Relaxed crystal structures

AgGaS2 (I-42d), relaxed in HSE06:
{"group": "I-42d", "cell": {"a": 5.77, "c": 10.464}, "sites": [["Ag", "4a", 0, 0, 0], ["Ga", "4b", 0, 0, 0.5], ["S", "8d", 0.2908, 0.25, 0.125]]}

NaGaS2 (I-42d), relaxed in HSE06:
{"group": "I-42d", "cell": {"a": 6.282, "c": 9.393}, "sites": [["Na", "4a", 0, 0, 0], ["Ga", "4b", 0, 0, 0.5], ["S", "8d", 0.3138, 0.25, 0.125]]}

CuGaS2 (I-42d), relaxed in HSE06:
{"group": "I-42d", "cell": {"a": 5.366, "c": 10.53}, "sites": [["Cu", "4a", 0, 0, 0], ["Ga", "4b", 0, 0, 0.5], ["S", "8d", 0.2554, 0.25, 0.125]]}

AgGaSe2 (I-42d), relaxed in HSE06:
{"group": "I-42d", "cell": {"a": 6.028, "c": 11.064}, "sites": [["Ag", "4a", 0, 0, 0], ["Ga", "4b", 0, 0, 0.5], ["Se", "8d", 0.2836, 0.25, 0.125]]}
